Relaxed structures from a DFT study of an O vacancy near the interface of amorphous Al2O3 on amorphous In3GaZn2O8

They can include metastable forms and reference structures, such as a clean host or a free molecule. Learned potentials proposed many of the starting structures, and made any amorphous part.

A periodic cell (Al104Ga20In60O315Zn40, charge +1, net moment 1 μB), relaxed in HSE06:
539
Lattice="11 11 0 -11 11 0 0 0 26.1985" pbc="T T T"
O -3.428 9.446 0.24
O 0.35 10.054 0.215
O 0.334 21.069 0.209
O 7.533 9.463 0.254
In -2.736 3.51 0.408
In -2.745 14.509 0.366
In 2.587 3.754 0.624
O -5.446 7.188 0.638
O 5.564 7.173 0.621
In 2.592 14.763 0.658
Zn -4.054 11.2 0.784
Zn 6.924 11.212 0.82
Zn -7.406 11.336 0.764
Zn 3.57 11.341 0.763
O -1.72 5.143 1.05
O -1.714 16.13 1.015
Ga -5.258 16.275 1.012
In -1.602 20.113 1.04
Ga -5.24 5.307 1.073
In 3.529 7.513 1.14
In -1.587 9.085 1.084
O -5.026 14.181 1.108
In 3.483 18.474 1.088
O 1.327 18.72 1.132
O 1.376 7.719 1.162
O 6.001 14.159 1.164
O 3.863 5.248 1.431
In 0.132 6.032 1.404
O 3.889 16.224 1.424
In 0.112 17.026 1.388
Zn 0.08 2.453 1.614
Zn 0.043 13.433 1.602
O -1.789 2.259 1.74
O -7.727 9.677 1.749
O -1.827 13.257 1.712
O 3.297 9.684 1.783
O -7.694 13.043 1.904
O 3.307 13.031 1.923
Zn -9.66 9.701 1.954
Zn 1.35 9.715 1.968
O 1.092 4.002 2.272
O 1.065 14.967 2.279
O -1.553 18.489 2.335
O -1.453 7.471 2.4
O -5.119 11.088 2.408
O 5.888 11.059 2.537
O -2.125 10.476 2.586
O 8.843 10.515 2.558
O -10.115 11.821 2.568
O 0.856 11.807 2.561
Zn -2.493 5.741 2.736
In -5.604 13.076 2.734
O -4.427 16.576 2.698
Zn -2.497 16.707 2.693
O -4.43 5.676 2.763
In 5.324 13.136 2.801
O -7.126 7.273 3.15
O 4.171 7.327 3.23
Zn 4.053 4.99 3.368
Ga 10.341 11.121 3.438
Zn 4.098 16.213 3.438
Ga -0.665 11.089 3.503
Ga -8.624 12.558 3.481
Ga 2.311 12.575 3.473
Zn -2.126 13.697 3.544
Zn -2.108 2.747 3.559
O 0.685 6.537 3.628
In -6.76 9.428 3.596
O 0.279 9.454 3.65
In 4.351 9.549 3.608
O 0.512 17.51 3.596
O 0.213 20.45 3.611
O -3.825 12.919 3.95
O 7.146 13.021 3.957
O -1.509 4.511 4.051
Ga -0.728 7.733 4.12
O -6.252 14.409 4.148
O -1.587 15.496 4.055
Ga -0.882 18.761 4.055
O -4.88 8.924 4.209
In -3.738 10.678 4.156
In 7.317 10.851 4.177
O 4.735 14.555 4.185
In 0.693 4.471 4.303
Zn 2.463 7.112 4.302
O -7.472 11.341 4.284
O 3.494 11.401 4.296
In 0.632 15.452 4.31
Zn 2.258 18.113 4.272
In 6.314 6.686 4.498
O -1.015 1.445 4.608
In -4.53 6.907 4.599
O -0.962 12.47 4.627
O 2.759 5.265 4.832
O 2.632 16.288 4.843
O -2.686 18.335 4.842
O 1.772 2.592 4.891
O 1.753 13.61 4.889
O -2.414 7.153 4.979
O -8.136 8.706 5.224
O 2.994 8.73 5.24
Zn 1.221 9.495 5.398
Zn 1.089 20.463 5.402
O -2.194 10.161 5.604
O 8.736 10.186 5.617
In -4.724 13.808 5.619
In 6.294 13.961 5.623
O -4.093 5.034 5.707
O -4.17 15.93 5.676
O -0.299 19.078 5.844
O -0.132 8.112 5.905
O 6.267 11.417 5.955
O -4.681 11.488 5.993
In -1.984 4.948 6.089
Zn -6.702 11.501 6.053
Zn 4.275 11.535 6.066
In -2.049 15.806 6.118
O -5.878 6.918 6.224
In 3.095 14.914 6.241
In 3.057 3.908 6.302
O 0.201 4.88 6.287
O 5.264 7.033 6.255
O 0.096 15.848 6.299
Zn 1.159 1.599 6.534
In -1.826 12.01 6.506
In 9.201 12.034 6.524
Zn 1.144 12.616 6.522
O -6.527 13.396 6.618
O 4.518 13.42 6.605
O -2.904 2.928 6.741
In -2.097 8.389 6.829
O -2.92 13.893 6.761
In -2.27 19.354 6.756
O -9.985 10.663 6.868
O 1.125 10.679 6.874
Zn 0.292 17.591 7.035
Zn 0.407 6.596 7.078
In -7.157 8.232 7.091
In 3.915 8.284 7.146
Zn -5.146 5.506 7.319
Zn -5.145 16.481 7.303
O -0.412 2.164 7.439
O -0.427 13.102 7.468
O -1.62 6.39 7.639
O -6.703 10.257 7.579
O 4.291 10.319 7.631
O -1.775 17.375 7.556
O 2.119 2.787 7.801
O 2.121 13.82 7.756
O 1.71 18.765 7.832
O 1.812 7.785 7.866
O -3.83 8.699 7.923
O 7.141 8.761 8.003
In -4.563 10.723 7.987
In 6.429 10.773 8.005
O 4.146 4.752 8.054
O 4.159 15.723 8.071
Ga 0.928 9.48 8.227
Ga 0.876 20.471 8.243
O -2.641 11.528 8.409
O 8.359 11.57 8.403
In -6.993 13.496 8.713
In 3.999 13.537 8.702
O -0.818 9.119 8.777
O -0.858 20.139 8.824
O -4.182 4.833 8.907
O -5.048 12.684 8.932
O 5.951 12.718 8.917
In -3.236 13.751 8.871
In 7.77 13.779 8.851
O -4.212 15.796 8.909
In 0.349 2.995 9.14
In 0.353 14.007 9.119
O -6.651 7.977 9.171
O 4.383 8.037 9.228
Zn -2.411 16.592 9.24
Zn -2.362 5.585 9.255
O -1.584 3.827 9.73
O -1.59 14.843 9.702
Zn 2.251 7.527 9.825
In -4.456 8.099 9.817
O -9.173 9.614 9.823
O 1.821 9.651 9.84
In -7.035 10.041 9.838
Zn 2.221 18.495 9.793
In 6.543 8.169 9.917
In 3.954 10.107 9.877
In 4.779 5.218 10.036
O -7.681 11.999 9.973
O 3.277 12.068 9.992
In 4.771 16.22 10.042
O -4.923 10.118 10.133
O 6.066 10.202 10.193
In -1.758 11.085 10.217
In 9.26 11.071 10.198
O -0.088 1.24 10.263
Ga -0.874 8.059 10.34
O -0.133 12.292 10.311
O 1.775 3.787 10.403
O -2.518 7.192 10.399
O 1.788 14.767 10.391
O -2.529 18.184 10.404
Ga -0.883 19.053 10.361
O 0.5 6.921 10.629
O 0.483 17.896 10.623
Zn -9.431 11.423 10.661
Zn 1.521 11.444 10.668
O -6.431 14.262 10.696
O 4.596 14.267 10.701
Zn -5.083 12.633 10.932
Zn 5.948 12.63 10.924
O -3.054 12.679 10.895
O 7.966 12.672 10.889
O 3.177 6.328 11.044
O 3.169 17.329 11.043
O -5.028 6.516 11.119
O 5.974 6.502 11.135
O -1.181 9.515 11.522
O -1.195 20.507 11.54
Ga 2.965 13.809 11.564
Ga -8.056 13.852 11.585
In -1.838 2.982 11.916
In 1.373 5.352 11.856
In -1.815 13.972 11.898
In 1.389 16.329 11.851
O -7.292 9.523 12.009
O 3.707 9.531 12.021
Zn -3.179 6.435 12.158
Zn -3.168 17.405 12.16
In -6.545 7.474 12.293
In 4.456 7.474 12.297
O 2.083 12.349 12.306
O -8.912 12.372 12.293
O -0.185 3.991 12.435
O -0.18 14.995 12.431
O -3.08 4.57 12.629
O -3.075 15.545 12.624
O 6.208 8.545 12.706
O -5.659 12.206 12.699
O 5.335 12.226 12.693
O -4.808 8.528 12.752
Zn -5.509 10.318 12.827
Zn 5.501 10.335 12.806
O 2.893 15.14 12.837
O 2.886 4.175 12.851
O -0.983 1.411 13.303
Ga -1.099 8.976 13.313
O -0.986 12.408 13.305
Ga -1.104 19.968 13.321
O -2.328 7.599 13.509
O -2.334 18.585 13.514
Ga 0.837 1.456 13.599
Ga 0.834 12.453 13.606
O 0.606 8.398 13.747
In -8.554 9.434 13.659
In 2.45 9.45 13.669
O 0.601 19.389 13.748
O 0.839 5.693 13.992
O 3.395 7.529 14.015
O 0.858 16.683 13.996
O 3.387 18.516 14.012
Al -0.062 4.225 14.161
Ga -5.101 13.026 14.219
Ga 5.892 13.044 14.212
Al -0.061 15.225 14.157
Al -3.499 4.223 14.306
O -5.333 14.869 14.26
O 5.666 14.886 14.268
Al -3.496 15.209 14.304
Zn 3.841 4.471 14.397
O 7.704 13.419 14.441
Zn 3.83 15.472 14.386
O -3.295 13.41 14.461
In -3.893 8.508 14.615
In 7.098 8.505 14.598
O -9.643 10.968 14.554
O 1.347 10.97 14.572
O 0.934 2.897 14.739
O -4.651 10.461 14.695
O 6.338 10.452 14.685
O 0.931 13.897 14.739
O -1.585 9.943 14.835
O 9.412 9.944 14.834
Al 0.725 7.098 14.954
O -1.569 15.493 15.042
Al 0.728 18.09 14.954
O -1.569 4.491 15.053
In -1.861 12.084 15.218
In 9.137 12.089 15.212
O -3.731 5.7 15.38
O -3.736 16.692 15.374
O -7.953 9.375 15.724
O 3.046 9.379 15.733
O 4.04 5.772 15.924
O -0.814 7.261 15.868
Al -7.379 7.626 15.861
Al 3.622 7.631 15.863
O -5.751 12.571 15.944
O 5.247 12.574 15.935
O 4.038 16.768 15.92
O -0.814 18.257 15.864
Al -2.039 5.968 15.969
O -5.393 7.677 15.964
O 5.609 7.681 15.957
Al -2.042 16.966 15.96
O 1.904 6.872 16.212
O 1.903 17.87 16.217
O 3.009 3.53 16.287
Al -1.248 8.969 16.315
Al -9.185 10.531 16.262
Al 1.813 10.534 16.275
Al -4.852 11.064 16.314
Al 6.142 11.065 16.301
O 3.007 14.528 16.287
Al -1.248 19.966 16.31
Al -5.246 5.855 16.413
Al 5.756 5.859 16.413
Al 1.216 2.649 16.501
Al 1.217 13.648 16.497
O -2.936 8.481 16.632
O 8.063 8.483 16.623
O -0.622 2.075 16.68
Al 2.37 5.195 16.71
O -0.62 13.073 16.681
Al 2.371 16.192 16.71
O -3.171 11.411 16.801
O 7.82 11.419 16.79
O 0.278 9.727 16.942
O -8.958 12.148 16.882
O 2.043 12.152 16.892
O 0.28 20.725 16.933
O 0.645 4.32 17.046
Al -6.461 13.873 16.962
Al 4.538 13.872 16.962
O 0.646 15.314 17.05
O -5.27 15.187 17.239
O 5.729 15.185 17.239
Al -1.228 3.589 17.398
O -5.51 9.849 17.409
O 5.488 9.853 17.404
Al -1.225 14.586 17.401
Al -4.475 8.276 17.504
Al 6.527 8.284 17.497
O -2.113 16.169 17.543
O -2.113 5.173 17.551
O -2.961 13.898 17.838
O 8.037 13.901 17.836
O -7.167 7.757 17.87
O 3.832 7.762 17.869
O -4.388 6.413 17.98
O -4.386 17.419 17.974
Al -3.741 4.471 18.125
Al -3.738 15.468 18.12
O -8.418 10.271 18.217
O 2.579 10.275 18.226
Al -6.928 9.41 18.346
Al 4.072 9.415 18.346
Al 7.909 12.244 18.346
Al -3.087 12.243 18.353
O 2.533 5.317 18.46
O -6.803 13.04 18.456
O 4.201 13.044 18.46
O 2.535 16.312 18.461
Al 0.822 9.634 18.679
Al -8.465 12.145 18.71
Al 2.54 12.151 18.718
Al 0.825 20.632 18.669
O 1.422 2.586 18.813
O 1.423 13.584 18.831
Al 2.691 6.976 18.959
Al 2.691 17.972 18.959
Al 1.089 4.385 19.086
Al 1.092 15.383 19.089
O -0.804 3.51 19.19
O 1.314 8.018 19.175
O -4.538 11.628 19.171
O 6.462 11.633 19.173
O -0.805 14.509 19.192
O 1.315 19.017 19.17
O -4.202 8.554 19.259
O 6.804 8.562 19.252
O -0.86 9.108 19.28
O -0.858 20.11 19.274
O -1.678 11.906 19.373
O 9.324 11.903 19.36
Al -0.119 1.868 19.54
O 0.028 5.772 19.461
O 0.03 16.771 19.457
O -10.224 11.219 19.56
O 0.767 11.215 19.577
Al -0.119 12.868 19.553
Al -3.803 6.826 19.704
Al -3.801 17.833 19.697
O -3.518 4.768 19.882
Al -0.351 7.458 19.919
O -3.517 15.77 19.875
Al -0.349 18.459 19.914
Al -1.58 5.062 19.957
O -2.091 6.83 20.041
Al -5.937 12.571 19.966
Al 5.066 12.575 19.974
Al -1.578 16.062 19.954
O -2.089 17.831 20.035
O -6.488 9.39 20.141
O 4.513 9.393 20.141
Al -4.637 10.021 20.289
Al 6.362 10.025 20.287
Al -1.526 10.376 20.265
Al 9.47 10.376 20.258
O -7.661 11.908 20.401
O 3.342 11.911 20.407
O 3.417 6.806 20.554
O 3.419 17.8 20.553
O 1.824 4.334 20.908
O -5.082 6.42 20.892
O 5.918 6.426 20.881
O 1.826 15.335 20.913
O -5.109 13.869 20.966
O 5.891 13.868 20.986
O -3.04 10.23 21.064
O 7.958 10.242 21.062
O 0.433 1.917 21.277
Al -6.191 7.8 21.29
Al 4.81 7.803 21.293
O 0.43 12.915 21.291
Al -4.877 15.671 21.318
Al 6.12 15.668 21.339
O -5.445 11.401 21.387
O 5.555 11.401 21.393
Al -7.221 10.513 21.474
Al 3.783 10.517 21.483
Al -10.059 11.204 21.453
Al 0.935 11.201 21.47
O -1.188 4.658 21.64
Al 2.927 5.521 21.646
O 0.135 7.449 21.633
O -8.931 9.845 21.557
O 2.071 9.848 21.567
O -1.181 15.651 21.633
O 0.136 18.448 21.627
O -0.606 10.414 21.749
O 10.397 10.426 21.735
Al 2.929 16.52 21.655
O -4.857 8.827 21.967
O 6.146 8.829 21.964
Al 1.359 3.113 22.088
Al 1.36 14.115 22.093
O 4.345 4.602 22.218
O 4.343 15.599 22.239
Al -4.512 12.716 22.287
Al 6.487 12.71 22.308
Al 1.686 8.167 22.395
Al 1.683 19.169 22.39
Al 0.094 5.769 22.523
Al 0.094 16.769 22.519
O -7.393 8.271 22.587
O 3.607 8.277 22.59
Al -3.454 9.586 22.648
Al 7.538 9.604 22.647
O -2.852 13.297 22.687
O 8.147 13.306 22.702
O 1.868 6.317 22.809
O -3.835 15.861 22.829
O 1.865 17.322 22.809
O -3.84 4.861 22.855
Al -2.198 4.103 22.985
O -8.255 13.423 23.011
O 2.743 13.426 23.021
Al -2.196 15.097 22.974
O 0.618 4.054 23.332
O -7.038 10.922 23.288
O 3.967 10.932 23.302
O 0.621 15.06 23.335
Al -0.57 9.99 23.437
O -10.01 11.429 23.436
O 0.99 11.421 23.444
Al -0.566 21.018 23.427
O -2.044 8.895 23.476
Al -6.873 14.409 23.507
Al 4.126 14.404 23.531
O -2.043 19.924 23.463
O -3.973 11.089 23.568
O 7.018 11.101 23.574
O -5.436 13.386 23.683
O 5.565 13.379 23.712
O -1.189 5.89 23.782
O -1.199 16.902 23.761
O 0.73 8.808 23.872
Al -8.373 11.861 23.871
Al 2.624 11.863 23.875
O 0.724 19.823 23.857
O -6.014 6.441 24.134
O 4.991 6.451 24.112
Al -6.88 7.908 24.212
Al 4.119 7.914 24.216
Al -2.498 12.468 24.24
Al -4.463 16.773 24.228
Al -4.471 5.757 24.264
Al -5.603 10.798 24.325
Al 5.397 10.815 24.349
Al 8.512 12.499 24.262
Al -1.767 7.38 24.429
Al -1.771 18.398 24.393
O -1.68 3.366 24.611
O -1.195 11.306 24.569
O 9.81 11.328 24.571
O -1.676 14.364 24.595
O -5.632 9.099 24.808
O 5.362 9.11 24.81
O -3.464 18.131 24.823
O -3.46 7.105 24.859
Al 0.052 3.849 24.961
Al 0.058 14.833 24.963
O -6.995 14.398 25.292
O 4.001 14.376 25.317
O 2.796 19.061 25.348
Al 0.511 0.61 25.353
O 2.817 8.067 25.372
Al 0.505 11.594 25.353
O -8.672 11.618 25.548
O -4.414 4.621 25.626
Al 1.019 8.409 25.632
O 2.325 11.615 25.55
O -3.559 12.774 25.641
Al -5.336 13.549 25.578
Al 5.674 13.573 25.616
O -4.395 15.641 25.585
Al 0.995 19.416 25.612
O 7.45 12.782 25.669
O -0.738 7.759 25.811
Al -4.477 8.207 25.817
Al 6.52 8.209 25.801
O -5.831 11.744 25.815
O -0.761 18.783 25.778
O 0.436 2.329 25.857
O 5.187 11.739 25.868
O 0.421 13.31 25.851
O 1.019 4.933 25.968
O 1.023 15.919 25.973
